Triclinic Ba2Sb2As3P from first principles

Ba2Sb2As3P was derived from BaSbAs2 (C2/m; itself a constructed crystal) by replacing 25% of the As by P in an ordered pattern.

Method
r2SCAN: meta-GGA DFT (VASP), gave the structure
PBEsol: plane-wave DFT (VASP), relaxed for itself
MACE-MPA-0: machine-learned potential, relaxed for itself

Computing times, on virtual CPUs of a shared Intel Xeon server
Method | k-points | One run
r2SCAN (VASP) | 6×6×7 | 3.6 min on 8 CPUs
PBEsol (VASP) | 6×6×7 | 3 min on 4 CPUs
LAK (VASP) | 6×6×7 | 10 min on 4 CPUs
HSE06 (VASP) | 6×6×6 | 45 min on 16 CPUs
MACE-MPA-0 | n/a | under 1 s on 1 CPU
One run is the wall time to compute the 8-atom cell from scratch, at fixed geometry with those k-points, plus any analysis of its bands, orbitals and charges, which differs between methods. HSE06 (VASP) takes its exact exchange from every second k-point along each axis.

The formation energy's elemental references include orthorhombic P. The density of states is a broadened average over interpolated bands, and can be 20% or more from the value at the Fermi level itself.

Structure
The crystal is triclinic (P1). Its primitive cell in POSCAR format:
Ba2Sb2As3P
1.0
-4.0002 5.1595 0.0186
3.9968 5.1571 0.0098
0.0071 -2.4145 -5.7829
P As Sb Ba
1 3 2 2
Direct
0.9197 0.3855 0.8191
0.0707 0.6189 0.1732
0.6216 0.0768 0.1867
0.3795 0.9197 0.8149
0.5104 0.4944 0.7737
0.4989 0.5013 0.2268
0.1529 0.1567 0.3271
0.8462 0.8466 0.6784

Properties
Method | Formation energy (eV/atom) | Volume per atom (Å³) | Bulk modulus (GPa) | Density of states within 0.4 eV of E_F (states/eV per atom)
r2SCAN | −0.750 | 29.78 | n/a | 0.08
PBEsol | −0.618 | 28.09 | n/a | 0.18
MACE-MPA-0 | −0.589 | 30.32 | 30 | n/a

It has no band gap in r2SCAN. It has none in HSE06 either.

Stability
At 0 K, MACE-MPA-0 finds no imaginary vibration in a supercell of 64 atoms. Its r2SCAN energy of mixing from BaSbAs2 and BaSbP2 in the C2/m structure is +6 meV/atom.